Relaxed structures from a DFT study of Y on Sc's site in ScAl7N8 (Cm)

They can include metastable forms and reference structures, such as a clean host or a free molecule. Learned potentials proposed many of the starting structures, and made any amorphous part.

A periodic cell (Al28N32Sc3Y, charge -2), relaxed in HSE06:
64
Lattice="-5.0116 6.3218 5.4805 5.0116 6.3218 -5.4805 -5.0257 6.3218 -5.484" pbc="T T T"
Al -0.001 10.972 -8.225
N -0.52 12.631 -7.363
Al -2.516 9.471 -7.29
N -0.635 9.459 -7.326
Al -2.436 12.659 -7.321
N -2.834 6.341 -5.458
N 2.078 9.493 -5.497
N -2.884 12.61 -5.493
N -2.88 15.884 -5.458
Al 0.061 6.346 -5.381
Al -4.997 9.517 -5.447
N -3.035 9.471 -5.443
Sc 0.021 9.458 -5.416
Al 2.573 7.93 -4.551
N -0.582 11.159 -4.551
Al -2.483 14.223 -4.594
Al -2.401 7.896 -4.492
N -5.596 8.032 -4.506
N -5.603 11.012 -4.521
Al -2.465 11.072 -4.547
N -5.632 17.085 -4.472
N -0.519 7.825 -4.379
N -5.745 14.239 -4.339
Al -4.999 7.938 -2.757
N 2.012 7.899 -2.766
Al -5.012 11.07 -2.774
N -3.128 11.071 -2.758
Al 0.006 11.14 -2.804
N -3.106 14.258 -2.754
N -3.106 4.719 -2.736
Al 0.039 4.75 -2.71
N 1.948 4.74 -2.702
N -3.095 7.921 -2.719
Al -5.019 14.234 -2.69
Al 0.082 7.919 -2.454
N -0.694 12.685 -2.058
N -0.703 6.232 -1.952
N -5.636 9.503 -1.973
Al -7.523 9.49 -1.851
N -0.625 9.666 -1.9
Al -2.549 12.652 -1.889
Al -2.444 3.168 -1.842
N -0.531 3.153 -1.828
Al -2.542 6.31 -1.84
Al -2.482 9.522 -1.838
N -5.507 12.635 -1.762
Al -7.413 12.656 -1.814
Sc 0.043 6.476 -0.075
Al 0.069 9.206 -0.093
Al -5.019 6.324 -0.018
N -3.086 6.317 0.007
Sc -5.093 9.503 -0.028
N -3.027 9.452 -0.016
Y -0.007 12.537 -0.027
N -2.972 12.625 0.01
Al -2.437 4.756 0.925
N -5.593 7.82 0.949
Al -2.532 7.897 0.969
Al -2.464 10.967 0.952
Al -7.399 11.105 0.973
N -5.523 11.162 1.014
Al -5.011 7.907 2.716
N -3.074 4.785 2.751
N -3.119 7.887 2.803

A periodic cell (Al28N32Sc3Y), relaxed in DD-RSH-CAM:
64
Lattice="-5.0116 6.3218 5.4805 5.0116 6.3218 -5.4805 -5.0257 6.3218 -5.484" pbc="T T T"
Al 0.016 11.018 -8.199
N -0.641 9.462 -7.399
Al -2.525 9.474 -7.318
Al -2.441 12.643 -7.305
N -0.526 12.643 -7.319
Al -2.525 15.811 -7.318
N -2.841 6.32 -5.482
N 2.01 6.321 -5.462
N -3.043 9.473 -5.461
Sc 0.001 9.477 -5.487
N 2.057 9.495 -5.486
Sc -5.015 12.643 -5.492
N -2.951 12.643 -5.481
N -3.043 15.813 -5.461
Al 0.029 6.321 -5.446
Al -5 9.506 -5.442
Al -5 15.779 -5.442
N -0.551 7.82 -4.481
Al -2.43 7.892 -4.529
Al 2.529 7.941 -4.518
N -5.61 11 -4.499
Al -2.466 11.074 -4.543
N -0.587 11.141 -4.526
Al -2.466 14.212 -4.543
N -5.609 14.285 -4.498
N -5.646 8.077 -4.445
N -5.645 17.208 -4.445
Al 0.02 11.08 -2.769
N -3.081 4.727 -2.729
Al 0.03 4.76 -2.718
N 1.932 4.752 -2.705
Al -4.996 7.946 -2.718
N -3.081 7.915 -2.729
Al 0.03 7.882 -2.718
N 1.931 7.889 -2.704
Al -4.992 11.04 -2.743
N -3.09 11.036 -2.737
Al -4.991 14.244 -2.743
N -3.089 14.251 -2.737
N -0.676 12.643 -2.046
N -0.636 6.321 -1.929
N -5.654 9.502 -1.917
Al -2.54 12.643 -1.872
Al -2.438 3.16 -1.826
N -0.523 3.151 -1.819
Al -2.52 6.321 -1.842
Al -2.44 9.482 -1.827
N -0.524 9.491 -1.819
Al -7.418 12.643 -1.837
N -5.509 12.642 -1.83
Al -4.992 6.321 0.017
N -3.04 6.321 0.014
Sc -5.011 9.488 -0.006
N -2.955 9.469 -0.006
Y -0.007 12.643 -0.012
Al -2.464 4.734 0.943
Al -2.463 7.908 0.942
N -5.598 7.822 0.955
Al -2.482 11.023 0.962
Al -7.44 11.071 0.952
N -5.562 11.144 1
Al -4.991 7.884 2.712
N -3.078 4.761 2.757
N -3.077 7.881 2.756

A periodic cell (Al28N32Sc3Y, charge -1, net moment 1 μB), relaxed in DD-RSH-CAM:
64
Lattice="-5.0116 6.3218 5.4805 5.0116 6.3218 -5.4805 -5.0257 6.3218 -5.484" pbc="T T T"
Al 0.007 10.996 -8.213
N -0.638 9.467 -7.358
Al -2.52 9.477 -7.3
N -0.52 12.642 -7.341
Al -2.434 12.656 -7.309
N -2.837 6.333 -5.467
N 2.028 6.317 -5.463
N 2.071 9.502 -5.489
N -2.902 12.628 -5.482
Al -4.973 15.658 -5.496
N -2.979 15.841 -5.459
Al 0.044 6.335 -5.412
Al -4.997 9.526 -5.441
N -3.035 9.476 -5.449
Sc 0.014 9.472 -5.449
Al -2.465 14.215 -4.562
Al -2.413 7.896 -4.508
Al 2.555 7.944 -4.532
N -5.62 8.069 -4.472
N -5.596 11.027 -4.515
Al -2.462 11.077 -4.542
N -0.58 11.152 -4.531
N -5.632 17.151 -4.463
N -0.532 7.824 -4.427
N -5.683 14.282 -4.406
Al -4.997 11.064 -2.762
Al 0.015 11.108 -2.78
N -3.096 4.722 -2.733
Al 0.031 4.755 -2.719
N 1.939 4.751 -2.703
N -3.088 7.923 -2.722
N 1.975 7.9 -2.735
Al -4.995 7.951 -2.737
N -3.103 11.056 -2.742
Al -5.006 14.245 -2.711
N -3.096 14.256 -2.742
Al 0.057 7.89 -2.597
N -0.681 6.272 -1.957
N -0.68 12.664 -2.048
N -5.643 9.511 -1.944
N -0.567 9.57 -1.855
Al -2.54 12.65 -1.878
Al -2.439 3.167 -1.832
N -0.526 3.154 -1.823
Al -2.535 6.315 -1.843
Al -7.525 9.494 -1.844
Al -2.454 9.505 -1.831
N -5.509 12.645 -1.795
Al -7.415 12.652 -1.82
Sc 0.038 6.432 -0.06
Al -5.005 6.324 0.005
N -3.063 6.325 0.011
Sc -5.039 9.496 -0.018
N -2.985 9.465 -0.009
Y -0.007 12.603 -0.013
Al -2.44 4.754 0.933
N -5.591 7.826 0.956
Al -2.497 7.907 0.961
Al -2.466 10.999 0.959
Al -7.426 11.085 0.96
N -5.549 11.15 1.001
Al -4.999 7.896 2.718
N -3.072 4.776 2.756
N -3.097 7.887 2.785

A periodic cell (Al28N32Sc3Y, charge -2), relaxed in DD-RSH-CAM:
64
Lattice="-5.0116 6.3218 5.4805 5.0116 6.3218 -5.4805 -5.0257 6.3218 -5.484" pbc="T T T"
Al -0.001 10.972 -8.225
N -0.522 12.632 -7.359
Al -2.517 9.471 -7.29
N -0.636 9.46 -7.329
Al -2.436 12.658 -7.319
N -2.835 6.339 -5.458
N 2.078 9.494 -5.497
N -2.886 12.609 -5.491
N -2.876 15.88 -5.457
Al 0.058 6.345 -5.381
Al -4.998 9.518 -5.446
N -3.034 9.472 -5.443
Sc 0.02 9.46 -5.419
N -0.581 11.16 -4.55
Al -2.479 14.221 -4.591
Al -2.402 7.894 -4.493
Al 2.575 7.931 -4.55
N -5.597 8.036 -4.504
N -5.603 11.015 -4.523
Al -2.462 11.073 -4.546
N -5.632 17.093 -4.471
N -0.523 7.825 -4.384
N -5.743 14.238 -4.338
Al -4.999 7.939 -2.757
N 2.012 7.898 -2.767
Al -5.012 11.069 -2.774
N -3.129 11.072 -2.758
Al 0.003 11.14 -2.804
N -3.108 14.257 -2.752
N -3.106 4.719 -2.737
Al 0.037 4.749 -2.712
N 1.946 4.739 -2.702
N -3.096 7.92 -2.72
Al -5.021 14.234 -2.69
Al 0.081 7.918 -2.46
N -0.694 12.685 -2.057
N -0.702 6.229 -1.951
N -5.635 9.503 -1.972
Al -7.521 9.488 -1.85
N -0.626 9.665 -1.903
Al -2.548 12.651 -1.889
Al -2.443 3.168 -1.842
N -0.532 3.152 -1.829
Al -2.54 6.309 -1.84
Al -2.481 9.522 -1.839
N -5.51 12.634 -1.765
Al -7.413 12.654 -1.813
Sc 0.043 6.477 -0.075
Al 0.064 9.211 -0.092
Al -5.017 6.324 -0.014
N -3.084 6.317 0.007
Sc -5.091 9.503 -0.027
N -3.023 9.453 -0.015
Y -0.008 12.543 -0.026
N -2.973 12.627 0.009
Al -2.437 4.755 0.926
N -5.592 7.819 0.95
Al -2.528 7.897 0.97
Al -2.463 10.968 0.952
Al -7.398 11.103 0.972
N -5.524 11.162 1.014
Al -5.011 7.904 2.716
N -3.076 4.783 2.752
N -3.119 7.887 2.803

A periodic cell (Al28N32Sc3Y, charge +1, net moment 1 μB), relaxed in DD-RSH-CAM:
64
Lattice="-5.0116 6.3218 5.4805 5.0116 6.3218 -5.4805 -5.0257 6.3218 -5.484" pbc="T T T"
Al 0.03 11.036 -8.199
N -0.634 9.48 -7.402
Al -2.51 9.489 -7.308
Al -2.436 12.643 -7.298
N -0.522 12.643 -7.301
N -2.889 6.321 -5.483
N 2.038 6.321 -5.472
N -3.03 9.478 -5.456
Sc -0.005 9.478 -5.488
N 2.055 9.49 -5.476
Sc -5.016 12.643 -5.482
N -2.951 12.643 -5.474
N -3.03 15.807 -5.456
Al 0.032 6.321 -5.434
Al -4.983 9.502 -5.431
Al -4.983 15.783 -5.431
N -0.556 7.819 -4.482
Al -2.442 7.887 -4.525
Al 2.543 7.944 -4.51
N -5.616 8.036 -4.46
N -5.606 10.986 -4.495
Al -2.476 11.075 -4.537
N -0.589 11.153 -4.496
Al -2.476 14.211 -4.537
N -5.606 14.299 -4.495
N -5.616 17.25 -4.46
Al 0.075 10.983 -2.793
N -3.072 4.727 -2.722
Al 0.035 4.772 -2.719
N 1.938 4.754 -2.707
Al -4.982 7.927 -2.719
N -3.072 7.914 -2.722
Al 0.035 7.869 -2.719
N 1.938 7.888 -2.707
Al -5.003 11.026 -2.742
N -3.1 11.03 -2.733
Al -5.003 14.26 -2.742
N -3.1 14.255 -2.733
N -0.72 12.643 -2.205
N -0.627 6.321 -1.921
N -5.645 9.484 -1.921
Al -2.669 12.643 -1.879
Al -2.441 3.165 -1.819
N -0.518 3.152 -1.807
Al -2.51 6.321 -1.838
Al -7.522 9.475 -1.828
Al -2.441 9.477 -1.819
N -0.518 9.489 -1.807
Al -7.402 12.643 -1.824
N -5.496 12.643 -1.822
Y -0.054 12.643 -0.108
Al -4.978 6.321 0.022
N -3.034 6.321 0.022
Sc -5.017 9.486 -0.007
N -2.956 9.474 0.004
Al -2.454 4.732 0.939
Al -2.454 7.91 0.939
N -5.601 7.81 0.985
Al -2.469 11.02 0.97
Al -7.453 11.077 0.955
N -5.567 11.145 0.998
Al -4.936 7.98 2.687
N -3.061 4.757 2.769
N -3.061 7.885 2.769

A periodic cell (Al28N32Sc3Y, charge +2), relaxed in DD-RSH-CAM:
64
Lattice="-5.0116 6.3218 5.4805 5.0116 6.3218 -5.4805 -5.0257 6.3218 -5.484" pbc="T T T"
Al 0.042 11.051 -8.218
N -0.626 9.498 -7.42
Al -2.499 9.502 -7.328
Al -2.444 12.647 -7.303
N -0.526 12.652 -7.311
N -2.951 6.341 -5.5
Al 0.031 6.328 -5.453
N 2.068 6.339 -5.489
Al -4.945 9.543 -5.461
N -3.02 9.485 -5.47
Sc -0.018 9.482 -5.5
N 2.053 9.489 -5.479
N -2.96 12.646 -5.483
N -3.023 15.815 -5.462
Al -4.972 15.813 -5.449
N -0.557 7.82 -4.494
Al -2.452 7.886 -4.537
Al 2.484 7.949 -4.499
N -5.6 10.979 -4.494
Al -2.485 11.084 -4.543
N -0.595 11.163 -4.504
Al -2.5 14.215 -4.545
N -5.594 14.327 -4.508
N -5.601 17.31 -4.489
N -5.633 8.092 -4.402
Al 0.093 10.983 -2.796
N -3.064 4.73 -2.724
Al 0.035 4.781 -2.729
N 1.936 4.764 -2.721
Al -4.959 7.94 -2.669
N -3.063 7.924 -2.722
Al 0.023 7.879 -2.721
N 1.927 7.894 -2.702
Al -5.005 11.029 -2.732
N -3.101 11.034 -2.74
Al -5.004 14.27 -2.75
N -3.094 14.258 -2.738
N -0.678 12.628 -2.242
N -0.623 6.326 -1.928
N -5.639 9.49 -1.895
Al -2.652 12.645 -1.912
N -0.511 3.142 -1.808
Al -2.44 3.166 -1.827
Al -2.504 6.323 -1.843
Al -7.519 9.48 -1.828
Al -2.439 9.49 -1.818
N -0.52 9.5 -1.816
Al -7.419 12.649 -1.829
N -5.504 12.652 -1.829
Y -0.152 12.745 -0.129
Al -4.959 6.316 0.021
N -3.021 6.327 0.019
Sc -0.001 6.334 0.001
Sc -5.026 9.499 0.023
N -2.961 9.493 0.006
Al -2.452 4.731 0.937
Al -2.442 7.927 0.929
Al -7.486 11.102 0.936
N -5.618 7.785 0.989
Al -2.461 11.037 0.963
N -5.585 11.17 0.99
Al -4.909 7.98 2.684
N -3.049 4.753 2.757
N -3.047 7.899 2.754
